Relaxed structures from a DFT study of interstitial H near the interface of SiO2 on Si(001) (model 2)

They can include metastable forms and reference structures, such as a clean host or a free molecule. Learned potentials proposed many of the starting structures, and made any amorphous part.

A periodic cell (H7O84Si167, charge +1), relaxed in r2SCAN:
258
Lattice="12.1738 0 0 0 12.1738 0 0.0833 -0.0539 29.9199" pbc="T T T"
H 12.142 8.193 0.045
Si 9.08 6.952 0.192
Si 7.037 10.745 0.522
Si 4.12 5.247 0.654
O 7.865 7.937 0.654
Si 0.947 0.406 0.801
O 8.616 5.582 0.923
H 3.537 1.229 1.121
Si 10.074 3.01 1.076
O 3.882 6.797 1.051
Si 11.177 7.759 1.07
O 2.061 11.424 1.132
Si 4.923 1.76 1.206
Si 0.037 4.099 1.202
Si 10.921 11.641 1.245
Si 7.326 8.845 1.925
O 3.014 9.101 1.871
Si 6.159 0.051 2.194
Si 8.746 4.591 2.218
Si 1.148 2.336 2.278
Si 4.746 3.757 2.358
Si 12.071 6.074 2.442
Si 3.557 7.649 2.402
Si 2.535 10.562 2.436
Si 9.936 1.15 2.468
Si 11.005 9.653 2.452
Si 6.747 4.274 3.52
Si 5.603 7.996 3.498
Si 7.942 0.658 3.613
Si 9.043 9.181 3.609
Si 4.372 11.495 3.602
Si 2.967 3.005 3.667
Si 1.808 6.678 3.691
Si 10.29 5.47 3.799
Si 0.659 10.208 3.804
Si 11.664 1.812 3.855
Si 6.139 6.122 4.89
Si 3.692 1.161 4.959
Si 7.312 2.469 4.966
Si 2.407 4.841 5.037
Si 9.649 7.348 5.04
Si 4.947 9.709 5.005
Si 8.492 10.991 4.997
Si 11.007 3.67 5.128
Si 0.091 12.101 5.092
Si 1.234 8.426 5.162
Si 5.492 1.843 6.34
Si 4.3 5.481 6.302
Si 10.376 11.485 6.345
Si 1.918 0.557 6.411
Si 9.114 3.088 6.374
Si 7.864 6.696 6.399
Si 11.51 7.883 6.429
Si 3.114 9.086 6.4
Si 6.719 10.337 6.396
Si 0.638 4.279 6.479
Si 10.043 1.288 7.537
Si 6.04 -0.015 7.701
Si 4.896 3.666 7.714
Si 3.684 7.265 7.746
Si 1.315 2.415 7.753
Si 8.515 4.879 7.78
Si 12.155 6.089 7.818
Si 7.278 8.514 7.772
Si 10.947 9.717 7.793
Si 2.478 10.907 7.771
H 8.97 0.897 8.629
Si 11.684 1.803 9.134
Si 3.101 3.044 9.128
Si 6.691 4.251 9.125
Si 1.841 6.709 9.127
Si 5.464 7.905 9.139
Si 9.106 9.102 9.123
Si 0.627 10.319 9.122
Si 4.27 11.554 9.14
Si 10.335 5.463 9.159
Si 7.621 0.473 9.342
Si 3.661 1.198 10.506
Si 7.242 2.428 10.54
Si 10.944 3.599 10.468
Si 2.442 4.869 10.467
Si 6.098 6.091 10.49
Si 9.729 7.309 10.503
Si 1.225 8.522 10.518
Si 4.862 9.737 10.505
Si 12.198 12.116 10.515
Si 8.515 10.867 10.564
Si 9.127 2.942 11.832
Si 0.602 4.239 11.802
Si 4.27 5.474 11.832
Si 1.853 0.556 11.892
Si 5.444 1.785 11.923
Si 7.911 6.717 11.863
Si 11.545 7.929 11.867
Si 3.037 9.174 11.883
Si 6.663 10.328 11.895
Si 10.366 11.502 11.893
Si 8.501 4.813 13.104
Si 12.119 6.059 13.144
Si 9.707 1.123 13.238
Si 1.243 2.431 13.157
Si 4.882 3.661 13.214
Si 3.683 7.324 13.157
Si 7.345 8.566 13.258
Si 10.979 9.708 13.338
Si 6.026 12.112 13.296
Si 2.426 10.933 13.367
Si 1.797 6.723 14.394
Si 11.597 1.782 14.471
Si 3.065 3.028 14.532
Si 6.74 4.255 14.544
Si 10.269 5.413 14.48
Si 5.506 7.937 14.539
Si 7.866 0.502 14.624
Si 9.135 9.153 14.726
Si 0.595 10.334 14.785
Si 4.258 11.487 14.777
Si 2.532 4.973 15.717
Si 10.967 3.588 15.796
Si 6.347 6.183 15.841
Si 7.396 2.434 15.869
Si 9.4 7.097 15.89
Si 12.142 0.129 16.037
Si 3.659 1.269 15.986
Si 1.155 8.332 15.988
Si 4.856 9.554 16.137
Si 8.484 10.968 16.182
O 7.864 6.639 16.449
Si 0.602 4.471 16.976
Si 4.217 6.013 17.057
Si 5.562 1.975 17.216
Si 9.348 2.59 17.204
Si 11.482 7.275 17.15
Si 10.095 0.26 17.272
Si 3.208 8.209 17.309
Si 1.787 0.889 17.365
O 12.113 5.84 17.625
Si 6.745 9.937 17.564
O 5.306 3.313 18.104
H 2.153 11.923 18.244
O 6.042 0.828 18.25
Si 1.448 2.975 18.531
O 11.33 8.091 18.537
O 9.135 3.364 18.657
Si 4.256 4.379 18.727
O 2.998 8.524 18.908
Si 6.02 11.594 19.033
O 2.878 3.581 19.054
O 9.877 10.153 19.2
O 8.832 7.822 19.43
Si 7.278 8.365 19.367
Si 10.474 11.64 19.434
O 6.246 7.098 19.499
Si 10.233 8.633 19.57
O 4.52 11.374 19.616
O 0.452 2.886 19.803
O 12.047 11.658 19.875
O 4.861 4.92 20.123
Si 8.894 3.201 20.258
O 7.056 11.683 20.279
O 7.878 1.973 20.505
Si 2.938 8.328 20.52
H 7.057 9.18 20.583
O 9.635 0.066 20.684
Si 5.373 6.352 20.668
O 2.318 0.024 20.799
Si 8.103 0.467 21.047
O 10.299 2.872 20.982
O 8.237 4.5 20.975
O 4.069 7.261 21.006
O 1.439 7.913 20.954
O 10.965 8.647 20.998
Si 3.65 11.276 20.974
Si 11.882 2.722 21.222
O 3.252 9.738 21.226
Si 0.746 12.08 21.19
Si 12.194 7.89 21.736
O 0.148 1.278 21.795
O 11.724 6.348 21.793
O 6.312 5.998 21.946
O 4.556 11.743 22.218
O 0.135 3.825 22.302
Si 7.344 4.79 22.312
O 0.67 10.938 22.303
H 7.911 0.357 22.494
O 6.592 3.416 22.756
Si 12.024 5.268 22.944
O 0.111 8.599 23.2
O 8.261 5.228 23.579
Si 12.227 10.179 23.572
O 1.171 5.776 23.703
Si 4.596 0.016 23.765
O 4.962 1.582 23.763
O 10.72 10.736 23.787
O 10.833 5.292 24.018
Si 6.12 2.639 24.1
O 3.139 11.909 24.412
Si 9.439 4.784 24.606
O 5.71 11.398 24.612
O 9.554 3.169 24.715
O 7.337 1.839 24.826
O 8.21 10.644 24.756
O 6.329 8.879 24.942
O 0.968 10.47 24.884
O 3.253 5.209 25.011
O 5.624 6.351 24.955
Si 9.732 11.092 25.017
O 5.511 3.741 25.102
O 9.678 0.533 25.226
Si 1.668 5.396 25.177
Si 6.731 10.393 25.332
Si 8.843 1.909 25.43
Si 4.759 5.097 25.5
Si 2.394 10.966 25.486
O 0.989 3.971 25.597
Si 6.062 7.603 25.876
O 3.33 9.703 25.871
O 9.218 5.451 26.069
O 1.294 6.614 26.184
O 10.304 10.175 26.22
O 2.925 2.432 26.547
O 7.398 7.251 26.717
O 0.461 1.55 26.806
Si 1.393 2.901 26.751
O 4.875 7.907 26.931
O 2.159 11.742 26.883
O 8.778 2.231 27.013
O 6.678 10.541 26.966
H 3.643 2.658 27.148
O 4.739 5.165 27.119
Si 8.293 6.025 27.262
Si 3.743 8.993 27.276
O 12.028 8.498 27.485
Si 1.104 7.429 27.571
Si 11.136 9.869 27.558
Si 0.91 0.225 27.658
O 7.321 4.817 27.759
O 12.009 11.207 27.847
O 2.436 8.293 27.921
O 5.448 2.918 28.071
O 1.163 3.684 28.134
Si 5.786 4.511 28.144
O 5.511 0.294 28.259
O 4.423 10.054 28.312
Si 5.836 10.866 28.338
O 9.295 0.148 28.486
Si 8.885 1.717 28.522
O 9.17 6.591 28.511
O 0.929 6.278 28.721
O 10.017 9.778 28.757
Si 5.876 1.675 29.027
O 1.28 0.741 29.156
O 7.469 1.812 29.294
Si 1.325 4.787 29.278
O 9.889 2.642 29.391
O 5.509 5.118 29.61
Si 9.403 11.088 29.568
O 2.892 4.721 29.748

A periodic cell (H7O84Si167, net moment 1 μB), relaxed in r2SCAN:
258
Lattice="12.1738 0 0 0 12.1738 0 0.0833 -0.0539 29.9199" pbc="T T T"
H 12.12 8.219 0.032
Si 9.071 6.969 0.192
Si 7.024 10.76 0.531
Si 4.101 5.261 0.654
O 7.853 7.949 0.652
Si 0.929 0.421 0.805
O 8.607 5.591 0.904
O 3.856 6.811 1.048
H 3.518 1.245 1.108
Si 10.051 3.027 1.079
Si 11.168 7.781 1.068
O 2.038 11.436 1.137
Si 4.904 1.772 1.209
Si 0.011 4.117 1.201
Si 10.905 11.659 1.25
Si 7.314 8.855 1.93
O 2.977 9.11 1.875
Si 6.14 0.065 2.202
Si 8.729 4.614 2.215
Si 1.118 2.353 2.275
Si 4.728 3.773 2.356
Si 12.058 6.095 2.437
Si 3.535 7.662 2.406
Si 2.507 10.575 2.447
Si 9.914 1.167 2.469
Si 10.99 9.671 2.455
Si 6.731 4.293 3.516
Si 5.584 8.012 3.496
Si 7.922 0.678 3.621
Si 9.028 9.203 3.611
Si 4.346 11.508 3.605
Si 2.935 3.026 3.651
Si 1.791 6.69 3.696
Si 10.276 5.494 3.791
Si 0.63 10.235 3.822
Si 11.64 1.829 3.863
Si 3.644 1.185 4.938
Si 6.126 6.139 4.891
Si 7.3 2.497 4.969
Si 2.385 4.85 5.041
Si 9.637 7.368 5.038
Si 4.935 9.724 5.009
Si 8.486 11.009 5.005
Si 10.978 3.695 5.12
Si 0.04 12.119 5.122
Si 1.217 8.442 5.163
Si 5.448 1.864 6.299
Si 4.284 5.492 6.3
Si 1.887 0.571 6.409
Si 9.117 3.079 6.379
Si 7.856 6.719 6.399
Si 11.499 7.894 6.432
Si 3.1 9.102 6.399
Si 6.707 10.369 6.396
Si 10.326 11.542 6.397
Si 0.613 4.277 6.478
Si 6.022 0.041 7.661
Si 9.77 1.25 7.691
Si 4.873 3.671 7.707
Si 3.675 7.28 7.743
Si 1.242 2.4 7.767
Si 8.499 4.887 7.758
Si 12.143 6.09 7.816
Si 7.275 8.543 7.769
Si 10.942 9.736 7.783
Si 2.481 10.927 7.771
Si 7.796 0.923 8.847
Si 11.584 1.758 9.124
Si 3.062 3.042 9.111
Si 6.671 4.298 9.116
Si 1.835 6.71 9.123
Si 5.458 7.935 9.13
Si 9.141 9.033 9.118
Si 0.629 10.319 9.118
Si 4.287 11.584 9.122
Si 10.331 5.424 9.153
H 8.279 11.87 9.802
Si 3.663 1.209 10.493
Si 7.261 2.47 10.472
Si 10.956 3.572 10.467
Si 2.444 4.871 10.459
Si 6.092 6.128 10.479
Si 9.749 7.261 10.503
Si 1.235 8.523 10.514
Si 4.872 9.766 10.487
Si 0.028 12.113 10.514
Si 8.653 10.602 10.748
Si 9.128 2.935 11.812
Si 0.609 4.232 11.794
Si 4.277 5.475 11.819
Si 1.865 0.55 11.881
Si 5.485 1.78 11.867
Si 7.917 6.71 11.859
Si 11.559 7.918 11.867
Si 3.055 9.177 11.874
Si 6.67 10.312 11.904
Si 10.44 11.453 11.954
Si 1.255 2.424 13.145
Si 8.505 4.799 13.095
Si 12.135 6.049 13.141
Si 9.714 1.111 13.218
Si 4.908 3.645 13.178
Si 3.695 7.321 13.152
Si 7.352 8.552 13.262
Si 6.045 12.119 13.273
Si 11.026 9.675 13.383
Si 2.442 10.928 13.362
Si 1.811 6.719 14.393
Si 11.605 1.773 14.456
Si 3.09 3.018 14.506
Si 6.747 4.243 14.533
Si 10.277 5.407 14.469
Si 5.518 7.913 14.545
Si 7.879 0.495 14.613
Si 9.148 9.139 14.73
Si 0.636 10.315 14.812
Si 4.28 11.481 14.76
Si 2.556 4.96 15.701
Si 10.98 3.58 15.782
Si 6.36 6.16 15.844
Si 7.406 2.424 15.861
Si 9.41 7.082 15.891
Si 12.159 0.124 16.029
Si 3.676 1.264 15.97
Si 1.182 8.318 16.006
Si 4.868 9.542 16.13
Si 8.497 10.96 16.174
O 7.877 6.617 16.456
Si 0.622 4.456 16.957
Si 4.234 5.997 17.055
Si 5.574 1.965 17.209
Si 9.36 2.586 17.192
Si 11.498 7.258 17.15
Si 10.108 0.259 17.259
Si 3.229 8.191 17.314
Si 1.804 0.886 17.352
O 12.135 5.822 17.617
Si 6.756 9.93 17.556
O 5.316 3.295 18.113
O 6.046 0.816 18.249
H 2.172 11.924 18.236
Si 1.462 2.968 18.518
O 9.144 3.359 18.65
O 11.338 8.049 18.554
Si 4.267 4.367 18.724
O 3.014 8.512 18.916
Si 6.029 11.582 19.027
O 2.887 3.574 19.06
O 9.905 10.143 19.177
O 8.835 7.825 19.446
Si 7.279 8.366 19.364
Si 10.488 11.636 19.415
O 6.251 7.096 19.498
Si 10.243 8.625 19.568
O 4.531 11.361 19.62
O 0.461 2.888 19.793
O 12.059 11.659 19.869
O 4.871 4.911 20.122
Si 8.904 3.194 20.248
O 7.062 11.676 20.278
O 7.89 1.964 20.499
Si 2.948 8.32 20.524
H 7.049 9.177 20.581
O 9.645 0.049 20.672
Si 5.379 6.345 20.664
O 2.328 0.015 20.802
Si 8.116 0.456 21.037
O 10.307 2.864 20.974
O 8.247 4.491 20.971
O 4.075 7.251 21.015
O 1.447 7.91 20.964
O 10.973 8.659 21
Si 3.66 11.267 20.974
Si 11.893 2.724 21.209
O 3.26 9.73 21.233
Si 0.753 12.081 21.183
Si 12.197 7.896 21.738
O 0.164 1.283 21.788
O 11.717 6.356 21.796
O 6.321 5.993 21.942
O 4.561 11.738 22.222
O 0.135 3.832 22.291
Si 7.351 4.784 22.304
O 0.666 10.942 22.301
H 7.929 0.35 22.486
O 6.596 3.411 22.747
Si 12.021 5.271 22.941
O 0.111 8.605 23.203
O 8.261 5.223 23.575
Si 12.223 10.186 23.571
O 1.166 5.781 23.701
Si 4.593 0.021 23.765
O 4.957 1.588 23.758
O 10.714 10.742 23.785
O 10.831 5.288 24.017
Si 6.118 2.643 24.093
O 3.134 11.917 24.41
Si 9.436 4.785 24.609
O 5.704 11.41 24.621
O 9.551 3.171 24.719
O 7.332 1.843 24.823
O 8.202 10.65 24.755
O 5.613 6.362 24.947
O 6.319 8.89 24.941
O 0.962 10.482 24.882
O 3.247 5.215 25.004
Si 9.724 11.096 25.016
O 5.509 3.752 25.087
O 9.671 0.537 25.227
Si 1.663 5.404 25.176
Si 6.725 10.402 25.338
Si 8.836 1.913 25.434
Si 4.754 5.105 25.493
Si 2.388 10.977 25.486
O 0.984 3.979 25.594
Si 6.052 7.611 25.872
O 3.323 9.712 25.869
O 9.21 5.457 26.067
O 1.289 6.624 26.18
O 10.295 10.176 26.216
O 2.922 2.456 26.554
O 7.39 7.256 26.707
O 0.459 1.558 26.8
Si 1.385 2.913 26.756
O 4.864 7.915 26.927
O 2.155 11.753 26.882
O 8.765 2.236 27.013
O 6.674 10.548 26.97
O 4.736 5.172 27.11
H 3.632 2.665 27.17
Si 8.285 6.035 27.264
Si 3.736 9.004 27.275
O 12.019 8.508 27.476
Si 1.094 7.438 27.57
Si 11.125 9.878 27.559
Si 0.903 0.234 27.659
O 7.311 4.828 27.759
O 12.001 11.216 27.833
O 2.427 8.304 27.915
O 5.438 2.93 28.073
O 1.141 3.698 28.132
Si 5.776 4.523 28.147
O 5.503 0.305 28.253
O 4.418 10.064 28.308
Si 5.833 10.878 28.346
O 9.282 0.158 28.484
Si 8.873 1.726 28.527
O 9.161 6.611 28.505
O 0.914 6.288 28.715
O 10.006 9.792 28.754
Si 5.861 1.684 29.034
O 1.269 0.749 29.154
O 7.456 1.823 29.293
Si 1.306 4.797 29.282
O 9.874 2.658 29.389
O 5.49 5.141 29.604
Si 9.391 11.1 29.574
O 2.878 4.735 29.735

A periodic cell (H7O84Si167, net moment 1 μB), relaxed in r2SCAN:
258
Lattice="12.1738 0 0 0 12.1738 0 0.0833 -0.0539 29.9199" pbc="T T T"
H 12.123 8.222 0.02
Si 9.081 6.956 0.192
Si 7.04 10.751 0.531
Si 4.123 5.246 0.659
O 7.865 7.935 0.66
Si 0.953 0.412 0.803
O 8.62 5.575 0.901
O 3.893 6.798 1.049
H 3.542 1.235 1.112
Si 10.078 3.017 1.079
Si 11.18 7.772 1.059
O 2.07 11.431 1.119
Si 4.927 1.764 1.21
Si 0.041 4.104 1.204
Si 10.927 11.648 1.247
O 3.041 9.109 1.845
Si 7.332 8.848 1.934
Si 6.162 0.057 2.203
Si 8.755 4.604 2.216
Si 1.151 2.341 2.279
Si 4.751 3.76 2.364
Si 12.085 6.093 2.424
Si 3.57 7.658 2.398
Si 2.546 10.562 2.422
Si 9.939 1.157 2.467
Si 11.009 9.659 2.451
Si 6.755 4.279 3.522
Si 5.607 8.005 3.503
Si 7.947 0.668 3.621
Si 9.047 9.195 3.614
Si 4.369 11.502 3.606
Si 2.97 3.008 3.673
Si 1.816 6.69 3.686
Si 10.305 5.495 3.781
Si 0.676 10.211 3.785
Si 11.666 1.821 3.857
Si 6.144 6.128 4.891
Si 3.694 1.166 4.97
Si 7.32 2.479 4.977
Si 2.408 4.849 5.036
Si 9.652 7.358 5.038
Si 4.948 9.718 5.011
Si 8.498 11.002 5.008
Si 11.007 3.693 5.11
Si 0.097 12.098 5.078
Si 1.234 8.434 5.157
Si 5.5 1.84 6.347
Si 4.304 5.484 6.301
Si 10.396 11.505 6.332
Si 1.908 0.563 6.411
Si 9.141 3.097 6.36
Si 7.869 6.704 6.4
Si 11.511 7.894 6.428
Si 3.108 9.096 6.4
Si 6.716 10.357 6.402
Si 0.635 4.283 6.474
Si 10.097 1.31 7.493
Si 6.017 -0.014 7.726
Si 4.905 3.669 7.714
Si 3.68 7.271 7.743
Si 1.304 2.419 7.758
Si 8.516 4.877 7.769
Si 12.152 6.094 7.811
Si 7.272 8.524 7.767
Si 10.929 9.728 7.783
Si 2.453 10.909 7.772
H 8.863 0.895 8.469
Si 11.674 1.808 9.123
Si 3.102 3.05 9.118
Si 6.698 4.253 9.124
Si 1.835 6.715 9.123
Si 5.458 7.911 9.137
Si 9.096 9.115 9.121
Si 0.602 10.325 9.117
Si 4.246 11.555 9.131
Si 10.331 5.465 9.153
Si 7.588 0.473 9.358
Si 3.656 1.204 10.5
Si 7.226 2.423 10.536
Si 10.936 3.598 10.463
Si 2.438 4.872 10.46
Si 6.091 6.094 10.483
Si 9.718 7.313 10.493
Si 1.214 8.53 10.511
Si 4.855 9.745 10.499
Si 12.184 12.128 10.512
Si 8.496 10.88 10.558
Si 9.112 2.949 11.82
Si 0.592 4.245 11.793
Si 4.263 5.477 11.827
Si 1.844 0.563 11.882
Si 5.437 1.799 11.917
Si 7.902 6.722 11.859
Si 11.534 7.934 11.86
Si 3.029 9.178 11.875
Si 6.661 10.33 11.888
Si 10.352 11.504 11.88
Si 1.231 2.436 13.149
Si 8.487 4.814 13.098
Si 12.107 6.063 13.137
Si 9.694 1.128 13.224
Si 4.862 3.664 13.217
Si 3.672 7.326 13.151
Si 7.326 8.568 13.256
Si 10.965 9.714 13.33
Si 6.015 12.117 13.284
Si 2.416 10.939 13.357
Si 1.785 6.727 14.388
Si 11.582 1.788 14.46
Si 3.046 3.035 14.533
Si 6.725 4.259 14.54
Si 10.255 5.418 14.474
Si 5.493 7.933 14.537
Si 7.852 0.508 14.615
Si 9.122 9.153 14.718
Si 0.583 10.337 14.774
Si 4.249 11.492 14.767
Si 2.512 4.979 15.717
Si 10.954 3.592 15.789
Si 6.334 6.183 15.84
Si 7.382 2.437 15.864
Si 9.385 7.1 15.885
Si 12.132 0.134 16.026
Si 3.647 1.272 15.979
Si 1.142 8.336 15.981
Si 4.843 9.557 16.129
Si 8.473 10.972 16.17
O 7.851 6.642 16.452
Si 0.583 4.48 16.974
Si 4.202 6.016 17.053
Si 11.467 7.28 17.143
Si 5.548 1.979 17.21
Si 9.336 2.592 17.196
Si 10.085 0.263 17.262
Si 3.195 8.213 17.302
Si 1.774 0.895 17.356
O 12.091 5.846 17.633
Si 6.734 9.941 17.553
O 5.289 3.314 18.105
H 2.135 11.936 18.245
O 6.026 0.835 18.254
Si 1.433 2.981 18.521
O 11.318 8.102 18.53
O 9.129 3.364 18.656
Si 4.239 4.383 18.721
O 2.988 8.531 18.905
Si 6.012 11.596 19.025
O 2.861 3.587 19.056
O 9.864 10.16 19.209
O 8.82 7.829 19.43
Si 7.264 8.371 19.356
Si 10.465 11.648 19.423
O 6.239 7.099 19.495
Si 10.221 8.638 19.565
O 4.514 11.372 19.616
O 0.441 2.888 19.801
O 12.038 11.661 19.872
O 4.848 4.921 20.12
Si 8.886 3.205 20.254
O 7.05 11.688 20.272
O 7.867 1.981 20.509
Si 2.931 8.332 20.513
H 7.04 9.181 20.576
O 9.63 0.079 20.676
Si 5.363 6.353 20.66
O 2.312 0.027 20.802
Si 8.096 0.471 21.039
O 10.289 2.879 20.986
O 8.23 4.505 20.971
O 4.061 7.265 21.002
O 1.432 7.916 20.952
O 10.955 8.645 20.995
Si 3.644 11.277 20.971
Si 11.874 2.725 21.218
O 3.242 9.74 21.227
Si 0.738 12.084 21.184
Si 12.186 7.893 21.73
O 0.14 1.281 21.794
O 11.72 6.349 21.79
O 6.301 5.999 21.942
O 4.551 11.743 22.216
O 0.13 3.827 22.3
Si 7.337 4.795 22.307
O 0.661 10.941 22.298
H 7.906 0.356 22.487
O 6.59 3.419 22.755
Si 12.019 5.27 22.942
O 0.102 8.602 23.195
O 8.254 5.235 23.574
Si 12.221 10.182 23.568
O 1.165 5.78 23.702
Si 4.593 0.018 23.762
O 4.96 1.584 23.758
O 10.714 10.74 23.784
O 10.826 5.295 24.013
Si 6.116 2.643 24.098
O 3.135 11.913 24.408
Si 9.431 4.79 24.603
O 5.706 11.402 24.612
O 9.545 3.175 24.71
O 7.331 1.845 24.829
O 8.205 10.647 24.753
O 6.322 8.884 24.939
O 0.966 10.473 24.877
O 3.247 5.217 25.01
O 5.616 6.355 24.953
Si 9.726 11.096 25.015
O 5.502 3.746 25.095
O 9.671 0.538 25.22
Si 1.662 5.403 25.177
Si 6.726 10.397 25.333
Si 8.839 1.915 25.431
Si 4.752 5.101 25.501
Si 2.39 10.972 25.483
O 0.983 3.977 25.594
Si 6.056 7.607 25.873
O 3.328 9.71 25.869
O 9.213 5.46 26.063
O 1.288 6.623 26.181
O 10.299 10.178 26.216
O 2.926 2.447 26.536
O 7.392 7.256 26.71
O 0.461 1.558 26.802
Si 1.392 2.909 26.751
O 4.867 7.912 26.927
O 2.156 11.75 26.877
O 8.783 2.236 27.012
O 6.676 10.542 26.965
O 4.736 5.166 27.118
H 3.639 2.652 27.15
Si 8.288 6.032 27.261
Si 3.74 9.002 27.276
O 12.024 8.505 27.476
Si 1.099 7.435 27.572
Si 11.131 9.875 27.557
Si 0.907 0.232 27.657
O 7.316 4.821 27.749
O 12.006 11.214 27.834
O 2.431 8.304 27.915
O 5.447 2.918 28.065
O 1.167 3.696 28.129
Si 5.784 4.511 28.144
O 5.519 0.298 28.257
O 4.424 10.061 28.309
Si 5.842 10.87 28.346
O 9.294 0.155 28.486
Si 8.89 1.725 28.526
O 9.164 6.603 28.504
O 0.93 6.283 28.717
O 10.012 9.787 28.753
Si 5.878 1.679 29.032
O 1.278 0.747 29.151
O 7.472 1.826 29.289
Si 1.327 4.792 29.283
O 9.894 2.652 29.388
O 5.511 5.118 29.608
Si 9.405 11.097 29.575
O 2.897 4.729 29.741
